Relaxed structures from a DFT study of an O vacancy holding one H in amorphous In-Ga-Zn oxide (In:Ga:Zn = 2:1:3)

They can include metastable forms and reference structures, such as a clean host or a free molecule. Learned potentials proposed many of the starting structures, and made any amorphous part.

A periodic cell (Ga12In24O90Zn36), relaxed in r2SCAN:
162
Lattice="12.5601 0 0 0 12.5601 0 0 0 12.5601" pbc="T T T"
O 3.129 0.557 0.046
O 12.557 1.388 0.194
Zn 10.933 5.288 0.227
In 8.679 2.718 0.348
O 0.899 11.06 0.266
O 5.566 2.284 0.413
O 8.949 5.013 0.365
Zn 2.909 8.29 0.394
In 9.18 9.767 0.389
Ga 6.091 0.528 0.639
O 10.222 11.692 1.021
O 7.792 0.873 1.107
In 3.477 2.499 1.065
Zn 12.308 7.873 1.069
O 7.09 9.951 1.121
O 10.286 1.787 1.341
In 3.071 11.302 1.306
O 1.412 3.279 1.451
O 3.764 4.953 1.524
O 6.676 6.5 1.512
O 11.976 6.022 1.587
O 1.686 7.582 1.718
Zn 12.139 11.257 1.733
In 1.633 5.429 1.785
O 5.219 11.955 1.786
Ga 8.018 5.326 2.002
Ga 9.139 0.263 2.191
Zn 7.378 8.207 2.198
O 9.287 8.797 2.232
In 12.393 2.119 2.274
O 7.96 3.49 2.312
O 12.229 9.395 2.342
Zn 5.082 5.914 2.596
O 3.375 9.643 2.69
O 2.598 0.081 2.804
Ga 6.401 10.858 2.805
O 12.236 0.157 2.958
O 4.453 2.399 2.978
O 9.095 6.151 3.189
Zn 11.011 5.702 3.266
O 8.048 11.603 3.289
Zn 6.24 3.264 3.363
O 11.413 3.73 3.406
Ga 10.728 8.892 3.364
In 1.52 9.052 3.434
Zn 4.34 0.477 3.455
Zn 9.51 3.077 3.682
O 6.44 9.186 3.671
O 9.458 1.106 3.84
O 1.786 4.886 3.886
Zn 2.989 3.262 3.978
O 1.303 2.169 4.147
O 6.346 5.124 4.072
O 4.269 6.887 4.092
Zn 4.528 8.849 4.067
O 11.379 7.388 4.152
Zn 10.833 12.355 4.278
O 10.542 10.394 4.446
O 5.55 11.898 4.368
In 1.324 0.044 4.516
Zn 8.639 10.171 4.642
O 0.989 10.583 4.667
Zn 2.519 6.376 4.79
O 7 2.399 4.905
In 7.367 0.318 5.077
In 0.288 3.721 5.096
In 8.268 6.212 5.089
O 9.258 4.261 5.272
O 1.662 8 5.287
O 8.613 8.39 5.529
O 4.071 3.575 5.612
In 5.062 5.566 5.777
Zn 12.385 7.431 5.778
O 11.953 12.434 5.846
Zn 12.1 10.46 5.93
O 2.889 0.205 5.984
O 4.637 9.385 6.021
O 7.606 10.984 6.125
O 12.472 5.543 6.23
Zn 4.696 11.748 6.167
Zn 8.382 2.805 6.254
Zn 5.654 2.724 6.371
O 11.487 2.787 6.443
In 6.701 8.959 6.354
O 6.677 6.738 6.475
O 8.818 0.929 6.575
Zn 3.012 2.133 6.598
O 5.831 0.874 6.701
Zn 10.705 1.033 6.702
O 3.286 6.345 6.733
O 11.6 8.839 6.907
O 1.508 3.365 6.954
In 10.614 4.608 7.021
O 9.369 6.274 7.073
Zn 9.779 8.196 7.143
In 3.001 8.5 7.125
O 5.883 4.383 7.647
In 1.609 5.343 7.706
O 1.742 10.064 7.711
Zn 8.267 11.899 7.716
O 8.727 3.61 8.004
In 2.424 12.048 8.097
In 7.704 5.527 8.187
O 4.595 11.552 8.189
In 0.188 2.395 8.336
O 0.465 0.25 8.384
O 3.207 1.488 8.376
Zn 0.306 8.958 8.418
O 7.116 9.441 8.354
O 10.099 11.419 8.411
Zn 5.532 0.749 8.58
O 1.207 7.2 8.643
O 11.962 4.42 8.74
O 10.749 1.563 8.812
Zn 5.373 10.039 8.98
Zn 4.721 4.794 9.099
O 3.862 8.705 9.108
O 7.539 0.452 9.169
O 9.463 8.414 9.162
Ga 11.45 12.438 9.215
O 2.855 4.745 9.336
In 8.82 2.127 9.507
O 6.723 6.764 9.643
Ga 10.066 10.087 9.635
Zn 3.014 2.719 9.828
O 11.887 9.812 9.836
O 9.206 5.475 9.936
Ga 7.629 8.508 9.947
O 5.043 1.813 10.146
Ga 10.95 4.908 10.168
O 1.088 2.144 10.274
Zn 4.916 7.558 10.334
O 2.647 11.722 10.273
Zn 2.924 9.786 10.5
In 1.417 6.758 10.663
O 6.029 9.169 10.713
Zn 10.237 7.601 10.898
Zn 7.9 12.212 10.915
Zn 4.233 0.175 10.973
O 5.524 4.803 11.032
O 11.699 6.421 10.992
O 8.854 10.511 10.981
O 11.739 12.105 11.022
O 7.686 3.228 11.086
Ga 5.832 2.984 11.284
O 9.324 1.098 11.364
In 7.636 5.723 11.374
O 1.419 8.76 11.366
In 1.259 0.262 11.474
O 3.537 7.006 11.537
O 11.229 3.764 11.619
O 8.424 7.799 11.615
Ga 12.536 9.949 11.578
O 6.032 12.073 11.637
O 3.139 3.287 11.729
In 0.793 3.374 11.918
Zn 3.709 5.146 12.08
O 1.414 5.369 12.172
O 11.152 8.925 12.347
Zn 5.75 10.133 12.328
Ga 10.838 0.63 12.372
O 3.793 9.942 12.39

A periodic cell (Ga12HIn24O89Zn36, charge +1), relaxed in r2SCAN:
162
Lattice="12.5601 0 0 0 12.5601 0 0 0 12.5601" pbc="T T T"
O 3.121 0.489 0.058
O 0.052 1.277 0.123
In 9.113 2.712 0.137
O 0.906 10.943 0.284
O 5.497 2.278 0.419
Zn 2.905 8.218 0.369
In 9.149 9.709 0.404
Ga 6.175 0.584 0.721
H 5.725 7.872 0.902
In 3.404 2.45 1.015
O 10.237 11.582 1.019
O 7.853 1.086 1.161
Zn 12.389 7.945 1.225
O 7.103 9.983 1.192
O 10.441 1.573 1.329
In 3.114 11.21 1.284
O 1.339 3.225 1.426
O 3.58 4.854 1.433
O 6.02 7.271 1.594
Ga 7.756 5.249 1.726
O 11.927 6.113 1.719
O 1.734 7.544 1.745
O 9.066 3.939 1.831
In 1.541 5.375 1.812
Zn 12.143 11.144 1.763
O 5.256 11.97 1.812
Ga 9.174 0.281 2.164
In 12.41 2.014 2.27
O 9.341 8.94 2.321
Zn 4.826 5.924 2.413
Zn 7.551 8.17 2.501
O 12.284 9.337 2.59
O 6.314 4.733 2.704
O 3.502 9.554 2.726
Ga 6.444 10.857 2.83
O 2.514 12.412 2.821
O 12.256 0.054 2.975
O 4.239 2.223 2.958
Zn 10.608 5.597 3.026
O 8.583 6.4 2.971
O 11.518 3.732 3.338
O 8.065 11.683 3.304
Zn 5.91 3.073 3.367
Zn 4.228 0.317 3.464
Zn 9.646 3.081 3.533
Ga 10.71 8.865 3.5
In 1.652 9.14 3.539
O 9.487 1.157 3.835
O 1.804 4.859 3.889
O 6.542 9.261 3.863
Zn 2.936 3.233 3.988
O 1.28 2.121 4.144
Zn 4.641 8.686 4.056
O 4.395 6.681 4.165
O 10.864 7.198 4.311
Zn 10.826 12.355 4.269
O 5.575 11.94 4.401
O 10.569 10.403 4.538
In 1.301 0.026 4.567
Zn 8.659 10.291 4.711
O 7.01 2.522 4.813
Zn 2.549 6.35 4.782
O 1.111 10.571 4.882
In 0.261 3.734 5.033
In 7.383 0.409 5.063
O 9.373 4.408 5.107
In 8.663 6.462 5.093
O 1.569 7.903 5.238
O 4.209 3.634 5.503
Zn 12.28 7.376 5.677
O 8.667 8.53 5.661
O 11.938 12.451 5.848
O 2.935 0.264 5.966
In 5.034 5.617 5.952
O 4.61 9.134 6.019
Zn 12.101 10.477 5.993
Zn 8.469 2.938 6.082
O 12.472 5.527 6.229
O 7.583 11.076 6.156
Zn 4.761 11.892 6.173
O 6.824 6.604 6.282
In 6.689 8.98 6.303
Zn 5.736 2.819 6.443
O 11.487 2.812 6.41
O 8.797 1.052 6.569
Zn 3.064 2.169 6.573
O 5.883 0.983 6.717
Zn 10.688 1.066 6.651
O 3.236 6.331 6.754
O 1.543 3.367 6.898
O 11.636 8.805 6.886
In 10.638 4.631 7.017
O 9.441 6.322 7.169
In 2.955 8.458 7.188
Zn 9.808 8.279 7.266
O 5.831 4.442 7.709
In 1.554 5.338 7.675
Zn 8.318 11.946 7.699
O 1.769 10.049 7.83
O 8.722 3.654 7.905
O 4.638 11.545 8.119
In 2.471 12.049 8.079
In 7.715 5.559 8.235
O 0.506 0.238 8.318
In 0.203 2.387 8.267
O 7.057 9.326 8.322
O 3.265 1.518 8.354
Zn 0.286 8.925 8.428
O 10.153 11.397 8.386
Zn 5.541 0.758 8.593
O 1.262 7.218 8.591
O 10.763 1.552 8.752
O 11.899 4.358 8.77
Zn 5.366 10.008 8.945
O 3.894 8.656 9.14
O 7.557 0.431 9.162
Zn 4.633 4.739 9.174
O 9.425 8.463 9.197
Ga 11.492 12.453 9.166
In 8.824 2.107 9.384
O 2.733 4.808 9.383
Ga 10.068 10.132 9.683
Zn 2.991 2.656 9.847
O 6.744 6.751 9.764
O 11.819 9.576 9.912
O 9.083 5.429 10.02
Ga 7.629 8.502 9.964
Ga 10.818 4.879 10.144
O 5.065 1.775 10.183
O 1.04 2.081 10.211
O 2.742 11.702 10.255
Zn 4.955 7.544 10.371
Zn 2.944 9.757 10.482
In 1.568 6.639 10.574
O 6.051 9.196 10.739
O 11.689 6.427 10.771
Zn 10.314 7.697 10.913
O 11.824 11.972 10.938
Zn 7.944 12.262 10.94
Zn 4.304 0.16 11.043
O 5.457 4.655 10.969
O 8.901 10.584 11.025
O 7.797 3.083 11.051
O 9.486 1.03 11.303
Ga 5.965 2.909 11.299
O 1.489 8.659 11.331
In 1.305 0.154 11.439
O 3.562 6.886 11.55
In 7.651 5.799 11.601
Ga 0.027 9.812 11.59
O 2.97 3.262 11.701
O 11.032 3.838 11.726
O 8.518 7.925 11.662
O 6.114 12.116 11.714
In 0.737 3.239 11.892
Zn 3.805 5.024 12.053
O 1.096 5.334 12.171
Ga 10.92 0.409 12.349
Zn 5.816 10.187 12.35
O 3.841 9.868 12.394
Zn 11.651 5.539 12.541
O 11.229 8.86 12.471

A periodic cell (Ga12HIn24O89Zn36, charge +1), relaxed in HSE06:
162
Lattice="12.5601 0 0 0 12.5601 0 0 0 12.5601" pbc="T T T"
O 3.114 0.486 0.083
O 0.053 1.277 0.123
In 9.12 2.71 0.13
O 0.904 10.948 0.281
O 5.489 2.259 0.417
Zn 2.901 8.214 0.368
In 9.156 9.718 0.402
Ga 6.182 0.577 0.717
H 5.726 7.864 0.911
In 3.405 2.458 1.014
O 10.24 11.595 1.026
O 7.855 1.089 1.156
Zn 12.395 7.942 1.235
O 7.119 9.995 1.188
O 10.448 1.584 1.318
In 3.127 11.203 1.295
O 1.332 3.22 1.427
O 3.566 4.856 1.426
O 6.02 7.275 1.605
Ga 7.78 5.26 1.711
O 11.931 6.107 1.717
O 1.734 7.526 1.738
O 9.081 3.947 1.803
In 1.538 5.37 1.81
Zn 12.149 11.148 1.765
O 5.269 11.968 1.816
Ga 9.176 0.295 2.158
In 12.409 2.019 2.273
O 9.352 8.926 2.299
Zn 4.839 5.9 2.409
Zn 7.556 8.177 2.501
O 6.321 4.693 2.618
O 12.29 9.338 2.596
O 3.483 9.533 2.73
Ga 6.461 10.865 2.828
O 2.527 12.369 2.844
O 4.236 2.235 2.949
O 12.273 0.069 2.969
O 8.571 6.397 2.987
Zn 10.633 5.611 3.051
Zn 5.944 3.05 3.324
O 11.536 3.727 3.347
O 8.064 11.702 3.315
Zn 4.236 0.328 3.446
Zn 9.663 3.087 3.505
Ga 10.708 8.867 3.492
In 1.645 9.156 3.549
O 9.511 1.165 3.811
O 1.793 4.862 3.886
O 6.539 9.274 3.854
Zn 2.94 3.245 3.993
Zn 4.648 8.663 4.046
O 1.29 2.123 4.164
O 4.404 6.648 4.167
O 10.869 7.21 4.31
Zn 10.838 12.357 4.257
O 5.573 11.959 4.41
O 10.556 10.401 4.524
In 1.302 0.027 4.57
Zn 8.653 10.295 4.725
O 7.005 2.51 4.802
Zn 2.55 6.354 4.772
O 1.098 10.581 4.878
In 0.267 3.728 5.044
In 7.367 0.401 5.073
O 9.378 4.412 5.098
In 8.647 6.45 5.098
O 1.569 7.906 5.22
O 4.181 3.647 5.532
Zn 12.289 7.369 5.676
O 8.654 8.515 5.655
O 11.933 12.452 5.837
O 2.907 0.266 5.987
In 5.018 5.629 5.974
O 4.625 9.069 6.019
Zn 12.087 10.477 5.98
Zn 8.487 2.927 6.061
O 12.479 5.52 6.239
O 7.581 11.07 6.167
Zn 4.742 11.955 6.182
O 6.822 6.582 6.266
In 6.691 8.97 6.299
Zn 5.728 2.829 6.41
O 11.482 2.826 6.412
O 8.81 1.038 6.526
Zn 3.031 2.169 6.601
O 5.893 1.002 6.729
Zn 10.704 1.075 6.655
O 3.224 6.348 6.759
O 1.519 3.37 6.928
O 11.639 8.801 6.887
In 10.637 4.636 7.013
O 9.429 6.308 7.166
In 2.972 8.468 7.195
Zn 9.809 8.267 7.258
O 5.839 4.452 7.698
In 1.567 5.339 7.683
Zn 8.337 11.973 7.689
O 1.78 10.04 7.842
O 8.713 3.641 7.894
O 4.625 11.547 8.122
In 2.459 12.053 8.096
In 7.715 5.541 8.231
O 0.499 0.259 8.312
In 0.178 2.404 8.284
O 7.035 9.285 8.31
O 3.273 1.501 8.369
Zn 0.288 8.916 8.432
O 10.164 11.412 8.399
Zn 5.527 0.764 8.598
O 1.248 7.189 8.625
O 10.752 1.556 8.753
O 11.864 4.358 8.769
Zn 5.366 10.001 8.928
O 3.89 8.666 9.146
O 7.572 0.448 9.158
Zn 4.658 4.718 9.18
O 9.417 8.486 9.185
Ga 11.498 12.47 9.175
In 8.822 2.12 9.388
O 2.754 4.772 9.362
Ga 10.065 10.146 9.684
Zn 2.963 2.667 9.838
O 6.749 6.734 9.766
Ga 7.625 8.482 9.948
O 11.805 9.561 9.925
O 9.07 5.402 10.009
O 5.066 1.779 10.192
O 1.02 2.086 10.216
Ga 10.809 4.884 10.152
O 2.726 11.713 10.27
Zn 4.951 7.556 10.377
Zn 2.936 9.765 10.493
In 1.544 6.649 10.598
O 6.063 9.191 10.734
O 11.668 6.422 10.794
Zn 10.343 7.741 10.903
O 11.834 11.977 10.936
Zn 7.952 12.273 10.933
O 5.447 4.643 10.978
O 8.927 10.605 11.041
Zn 4.293 0.183 11.062
O 7.797 3.058 11.06
O 9.5 1.038 11.301
Ga 5.966 2.908 11.308
O 1.478 8.666 11.334
In 1.307 0.153 11.462
O 3.542 6.883 11.535
In 7.688 5.828 11.598
O 8.533 7.936 11.642
Ga 0.021 9.821 11.594
O 2.955 3.245 11.71
O 11.032 3.83 11.718
O 6.117 12.12 11.713
In 0.738 3.231 11.898
Zn 3.788 5.017 12.041
O 1.089 5.32 12.162
Ga 10.923 0.414 12.349
Zn 5.827 10.191 12.34
O 3.844 9.869 12.409
O 11.236 8.872 12.482
Zn 11.641 5.511 12.552

A periodic cell (Ga12HIn24O89Zn36, charge +1), relaxed in r2SCAN:
162
Lattice="12.5601 0 0 0 12.5601 0 0 0 12.5601" pbc="T T T"
O 3.108 0.501 0.041
O 12.545 1.335 0.215
O 5.49 2.27 0.287
In 8.623 2.735 0.259
Zn 2.92 8.299 0.268
O 0.907 10.986 0.3
In 9.217 9.755 0.433
Ga 6.047 0.532 0.632
O 7.764 0.886 1.049
In 3.413 2.421 1.016
O 10.225 11.697 1.059
O 7.106 9.97 1.195
O 10.246 1.806 1.297
Zn 12.465 8.008 1.263
In 3.094 11.242 1.311
O 1.388 3.279 1.442
O 3.713 4.915 1.442
O 6.545 6.666 1.571
O 12.059 6.152 1.711
O 1.816 7.64 1.74
In 1.663 5.452 1.809
Zn 12.136 11.228 1.756
O 5.218 11.973 1.818
Ga 9.109 0.32 2.177
O 7.97 3.517 2.196
In 12.365 2.101 2.258
Zn 7.431 8.237 2.282
O 9.32 8.847 2.293
Ga 7.514 5.31 2.392
Zn 4.867 6.049 2.455
O 12.298 9.416 2.598
O 3.467 9.709 2.836
Ga 6.41 10.875 2.835
O 2.516 12.536 2.807
O 4.373 2.269 2.902
O 12.219 0.138 2.967
Zn 10.844 5.702 3.125
O 8.925 6.171 3.129
Zn 6.15 3.027 3.241
O 11.405 3.765 3.321
O 8.023 11.689 3.332
Zn 4.243 0.368 3.485
Ga 10.703 8.927 3.475
Zn 9.51 3.138 3.579
In 1.651 9.133 3.6
O 6.139 4.938 3.676
O 9.447 1.191 3.808
O 6.537 9.231 3.803
Zn 2.975 3.231 3.925
O 1.827 4.889 3.875
O 1.284 2.155 4.1
O 4.283 6.893 4.119
Zn 4.61 8.855 4.133
O 11.013 7.32 4.318
Zn 10.78 12.436 4.263
O 5.518 11.874 4.408
In 1.279 0.039 4.539
O 10.511 10.469 4.494
Zn 8.606 10.268 4.706
O 6.98 2.414 4.866
Zn 2.576 6.3 4.884
O 1.08 10.574 4.931
In 0.251 3.749 4.998
In 7.3 0.336 5.124
O 9.318 4.337 5.221
In 8.729 6.457 5.183
O 1.666 7.908 5.366
O 4.142 3.559 5.499
In 5.222 5.529 5.578
Zn 12.326 7.465 5.737
O 8.72 8.536 5.678
O 11.92 12.492 5.811
O 2.916 0.205 5.979
Zn 11.998 10.539 5.956
Zn 8.408 2.858 6.137
O 12.368 5.568 6.149
O 4.626 9.335 6.088
O 7.541 11.009 6.21
Zn 4.695 11.679 6.204
O 6.841 6.66 6.268
In 6.709 8.899 6.334
Zn 5.685 2.75 6.399
O 11.534 2.791 6.402
Zn 3.042 2.169 6.471
O 8.805 0.972 6.561
O 5.777 0.902 6.726
Zn 10.703 1.09 6.707
O 1.538 3.463 6.754
O 3.437 6.191 6.814
O 11.632 8.887 6.917
In 10.613 4.556 7.037
O 9.462 6.31 7.22
In 3.022 8.365 7.2
Zn 9.817 8.285 7.308
O 5.845 4.439 7.556
In 1.356 5.355 7.64
Zn 8.368 11.916 7.697
O 8.701 3.618 7.929
O 1.932 9.997 8.072
In 2.426 12.089 8.074
In 0.407 2.315 8.219
O 4.621 11.518 8.242
O 0.418 0.157 8.291
O 2.755 1.651 8.281
In 7.72 5.507 8.272
Zn 4.241 4.941 8.434
Zn 0.29 8.999 8.423
O 7.064 9.14 8.359
O 10.153 11.43 8.427
O 1.31 7.285 8.484
Zn 5.709 0.607 8.604
O 12.067 4.371 8.682
O 10.783 1.631 8.766
Zn 5.431 9.955 8.982
O 4.004 8.541 9.11
O 7.604 0.397 9.179
O 9.476 8.495 9.232
Ga 11.448 12.533 9.236
O 2.584 4.833 9.328
In 8.842 2.127 9.437
Ga 10.067 10.185 9.733
Zn 2.972 2.674 9.86
O 6.833 6.573 9.936
O 11.833 9.632 9.946
O 4.869 1.659 10.028
O 9.292 5.393 9.951
Ga 7.692 8.379 10.015
Ga 11.035 4.906 10.092
Zn 2.765 9.754 10.074
O 2.612 11.71 10.246
O 0.997 2.044 10.288
Zn 5.032 7.536 10.444
H 5.922 5.173 10.514
In 1.629 6.672 10.496
O 5.179 4.548 10.652
O 11.881 6.503 10.688
O 6.147 9.136 10.77
O 7.595 3.062 10.933
Zn 10.513 7.787 10.872
Zn 4.219 0.007 10.979
O 11.733 12.075 11.006
Zn 7.924 12.272 10.997
Ga 5.783 2.82 11.096
O 8.922 10.62 11.089
O 1.531 8.704 11.248
O 9.377 1.137 11.329
In 1.24 0.195 11.492
O 3.586 6.909 11.527
Ga 0.086 9.846 11.607
O 6.038 12.058 11.641
O 3.011 3.267 11.704
O 11.283 3.954 11.678
O 8.697 7.907 11.683
In 8.225 5.776 11.803
In 0.773 3.289 11.914
Zn 3.701 5.063 12.035
O 1.266 5.407 12.177
Ga 10.825 0.598 12.381
O 3.849 9.936 12.428
Zn 5.782 10.101 12.374
Zn 11.81 5.645 12.503
O 11.3 8.898 12.498

A periodic cell (Ga12HIn24O89Zn36, charge +1), relaxed in HSE06:
162
Lattice="12.5601 0 0 0 12.5601 0 0 0 12.5601" pbc="T T T"
O 3.096 0.493 0.056
O 12.548 1.337 0.222
O 5.479 2.251 0.286
In 8.619 2.735 0.26
Zn 2.916 8.297 0.26
O 0.902 10.984 0.289
In 9.227 9.759 0.431
Ga 6.054 0.524 0.63
O 7.764 0.896 1.05
In 3.411 2.41 1.009
O 10.225 11.712 1.063
O 7.125 9.99 1.189
O 10.246 1.826 1.276
Zn 12.465 8.003 1.276
In 3.109 11.236 1.332
O 1.392 3.273 1.445
O 3.7 4.933 1.444
O 6.559 6.667 1.588
O 12.064 6.143 1.701
O 1.814 7.632 1.736
In 1.661 5.452 1.805
Zn 12.142 11.24 1.75
O 5.231 11.978 1.826
Ga 9.11 0.335 2.171
O 7.975 3.53 2.184
In 12.368 2.107 2.26
Zn 7.429 8.257 2.272
O 9.331 8.84 2.274
Ga 7.524 5.315 2.401
Zn 4.876 6.046 2.453
O 12.3 9.424 2.595
Ga 6.424 10.889 2.836
O 2.524 12.513 2.822
O 4.365 2.281 2.89
O 3.447 9.701 2.856
O 12.235 0.153 2.96
Zn 10.859 5.713 3.132
Zn 6.159 3.026 3.24
O 8.932 6.156 3.158
O 11.424 3.763 3.328
O 8.019 11.715 3.347
Zn 4.25 0.381 3.474
Ga 10.703 8.933 3.465
Zn 9.524 3.143 3.566
In 1.639 9.142 3.604
O 6.143 4.931 3.675
O 9.483 1.201 3.78
O 6.534 9.249 3.788
Zn 2.971 3.248 3.916
O 1.81 4.896 3.871
O 1.293 2.156 4.123
O 4.285 6.882 4.118
Zn 4.613 8.852 4.139
O 11.042 7.337 4.298
Zn 10.792 12.433 4.252
O 5.512 11.887 4.418
In 1.278 0.038 4.539
O 10.496 10.465 4.483
Zn 8.597 10.267 4.718
O 6.982 2.395 4.864
Zn 2.572 6.307 4.875
O 1.063 10.581 4.915
In 0.255 3.743 5.008
In 7.28 0.324 5.141
O 9.318 4.328 5.228
In 8.7 6.438 5.194
O 1.671 7.918 5.362
O 4.13 3.565 5.506
In 5.22 5.535 5.561
Zn 12.331 7.462 5.732
O 8.711 8.517 5.675
O 11.92 12.49 5.802
Zn 11.988 10.535 5.941
O 2.892 0.202 5.997
Zn 8.428 2.833 6.128
O 4.638 9.293 6.097
O 12.363 5.564 6.155
O 6.826 6.662 6.235
O 7.536 11 6.221
Zn 4.683 11.726 6.215
In 6.711 8.883 6.34
Zn 5.684 2.762 6.38
O 11.533 2.802 6.408
O 8.823 0.948 6.523
Zn 3.012 2.171 6.475
O 5.779 0.918 6.739
Zn 10.723 1.093 6.715
O 1.52 3.472 6.775
O 3.429 6.197 6.806
O 11.628 8.88 6.917
In 10.606 4.552 7.032
O 9.436 6.287 7.221
In 3.024 8.366 7.194
Zn 9.812 8.268 7.305
O 5.849 4.456 7.542
In 1.327 5.354 7.657
Zn 8.386 11.928 7.691
O 8.692 3.594 7.931
O 1.927 9.998 8.062
In 2.413 12.102 8.087
In 0.407 2.323 8.237
O 4.611 11.521 8.249
O 0.41 0.177 8.289
O 2.748 1.653 8.288
In 7.721 5.472 8.286
Zn 4.216 4.977 8.367
Zn 0.284 8.991 8.423
O 7.057 9.112 8.354
O 10.158 11.438 8.446
O 1.309 7.275 8.499
Zn 5.708 0.606 8.614
O 12.053 4.373 8.676
O 10.776 1.635 8.77
Zn 5.43 9.942 8.96
O 3.997 8.544 9.098
O 7.612 0.405 9.174
O 9.473 8.508 9.229
Ga 11.449 12.547 9.245
O 2.588 4.835 9.316
In 8.844 2.125 9.449
Ga 10.069 10.189 9.739
Zn 2.973 2.688 9.861
O 9.296 5.37 9.945
O 6.837 6.556 9.92
O 4.867 1.66 10.039
Ga 7.689 8.354 10.008
O 11.831 9.637 9.954
Zn 2.734 9.754 10.034
Ga 11.04 4.904 10.095
O 0.998 2.045 10.297
O 2.598 11.712 10.251
Zn 5.025 7.543 10.437
H 5.92 5.171 10.536
In 1.63 6.668 10.504
O 5.191 4.543 10.697
O 11.875 6.498 10.694
O 6.153 9.124 10.765
O 7.596 3.038 10.945
Zn 10.519 7.798 10.865
Zn 4.206 0.015 10.993
O 11.74 12.095 11.006
Zn 7.931 12.272 10.991
Ga 5.785 2.815 11.107
O 8.943 10.626 11.104
O 1.531 8.703 11.236
O 9.38 1.138 11.328
In 1.236 0.193 11.505
O 3.577 6.907 11.513
Ga 0.089 9.837 11.611
O 6.039 12.06 11.641
O 3.004 3.261 11.716
O 11.306 3.945 11.664
O 8.7 7.898 11.669
In 8.249 5.77 11.798
In 0.782 3.282 11.921
Zn 3.701 5.061 12.04
O 1.269 5.397 12.17
Ga 10.826 0.61 12.381
Zn 5.794 10.101 12.364
Zn 11.817 5.626 12.5
O 11.304 8.895 12.499
O 3.863 9.933 12.475

A periodic cell (Ga12HIn24O89Zn36, charge +1), relaxed in r2SCAN:
162
Lattice="12.5601 0 0 0 12.5601 0 0 0 12.5601" pbc="T T T"
O 3.094 0.508 0.03
Zn 11.644 5.513 0.018
O 0.057 1.323 0.135
In 9.107 2.757 0.225
O 0.893 10.966 0.284
O 5.44 2.163 0.363
Zn 2.893 8.244 0.358
In 9.159 9.735 0.426
Ga 6.202 0.537 0.709
In 3.413 2.427 1.007
O 10.239 11.597 1.037
O 7.85 1.095 1.202
O 6.734 6.395 1.232
Zn 12.352 7.943 1.19
O 7.097 9.86 1.176
In 3.081 11.246 1.284
O 10.441 1.603 1.365
O 1.389 3.255 1.444
O 3.659 4.959 1.483
O 11.939 6.119 1.743
O 1.721 7.57 1.734
H 6.718 3.656 1.785
In 1.588 5.408 1.838
Zn 12.153 11.144 1.78
O 5.286 11.914 1.794
O 9.134 4.123 1.874
Ga 9.176 0.276 2.181
In 12.442 2.034 2.285
Ga 7.562 5.066 2.346
Zn 7.547 8.018 2.33
O 9.363 8.813 2.259
Zn 4.938 5.965 2.447
O 12.274 9.323 2.559
O 3.452 9.624 2.716
Ga 6.471 10.779 2.804
O 2.56 12.527 2.797
O 4.282 2.274 2.945
O 12.278 0.066 2.974
Zn 10.559 5.609 2.996
Zn 6.007 3.108 3.214
O 8.609 6.364 3.188
O 8.077 11.629 3.282
Zn 4.308 0.349 3.423
O 11.521 3.723 3.368
Ga 10.703 8.846 3.478
In 1.638 9.056 3.524
Zn 9.683 3.072 3.611
O 6.543 9.132 3.742
O 6.173 5.036 3.755
O 9.485 1.138 3.85
O 1.79 4.863 3.915
Zn 2.935 3.217 3.983
O 4.258 6.9 4.049
Zn 4.609 8.861 4.089
O 1.273 2.123 4.163
O 10.901 7.213 4.324
Zn 10.855 12.363 4.275
O 5.572 11.881 4.382
In 1.337 0.01 4.546
O 10.581 10.403 4.491
O 7.012 2.47 4.739
Zn 8.687 10.284 4.735
O 1.098 10.546 4.807
Zn 2.569 6.303 4.853
In 7.375 0.385 5.04
In 0.247 3.722 5.064
O 9.311 4.365 5.2
In 8.668 6.5 5.233
O 1.609 7.88 5.317
O 4.074 3.636 5.557
In 5.222 5.643 5.579
Zn 12.28 7.393 5.684
O 8.712 8.576 5.745
O 11.948 12.436 5.866
O 2.911 0.257 5.992
O 4.636 9.28 6.042
Zn 12.12 10.467 5.967
O 7.571 11.075 6.131
Zn 8.377 2.904 6.154
O 12.391 5.529 6.239
Zn 4.749 11.857 6.166
Zn 5.667 2.793 6.26
O 11.472 2.787 6.441
O 6.806 6.759 6.364
In 6.712 9 6.374
O 8.777 1.03 6.578
Zn 3.012 2.181 6.583
O 5.872 0.983 6.678
Zn 10.669 1.039 6.667
O 3.393 6.259 6.809
O 1.486 3.391 6.948
O 11.647 8.818 6.901
In 10.57 4.579 7.05
In 2.987 8.473 7.157
O 9.417 6.309 7.278
Zn 9.843 8.275 7.334
O 5.861 4.468 7.514
In 1.395 5.372 7.684
Zn 8.251 11.929 7.722
O 1.779 10.078 7.76
O 8.682 3.651 7.994
O 4.633 11.606 8.137
In 2.47 12.076 8.086
In 0.169 2.393 8.321
Zn 4.239 4.971 8.293
In 7.645 5.548 8.3
O 0.499 0.248 8.383
O 3.28 1.557 8.366
Zn 0.323 8.981 8.419
O 7.11 9.52 8.37
O 10.106 11.402 8.415
Zn 5.496 0.855 8.56
O 1.261 7.243 8.596
O 10.745 1.544 8.786
O 11.807 4.371 8.82
Zn 5.354 10.089 8.984
O 3.872 8.718 9.109
O 7.525 0.45 9.176
Ga 11.466 12.436 9.183
O 2.697 4.824 9.323
O 9.419 8.446 9.257
In 8.815 2.093 9.464
O 6.672 6.854 9.69
Ga 10.072 10.122 9.699
Zn 3.074 2.749 9.851
O 11.852 9.673 9.875
Ga 7.599 8.59 9.963
O 5.085 1.882 10.178
O 1.091 2.136 10.229
Ga 10.712 4.882 10.207
O 8.966 5.473 10.204
Zn 4.886 7.566 10.313
O 2.745 11.736 10.251
Zn 2.934 9.797 10.493
In 1.53 6.667 10.593
O 5.998 9.208 10.735
O 11.64 6.417 10.804
Zn 7.929 12.237 10.929
Zn 4.326 0.233 11.038
Zn 10.218 7.632 10.959
O 8.857 10.526 11.024
O 11.807 12.003 10.97
O 7.826 3.074 11.141
O 9.458 1.007 11.348
Ga 5.988 2.973 11.346
O 1.463 8.687 11.324
In 1.291 0.189 11.412
O 5.691 4.784 11.377
O 3.523 6.911 11.519
In 7.366 6.026 11.642
Ga 0.007 9.849 11.581
O 3.031 3.354 11.719
O 8.423 7.894 11.709
O 6.108 12.077 11.702
O 11.003 3.832 11.767
In 0.778 3.274 11.909
Zn 3.884 5.089 12.084
O 1.089 5.362 12.192
Ga 10.919 0.45 12.373
O 11.195 8.871 12.422
O 3.8 9.893 12.393
Zn 5.771 10.137 12.38
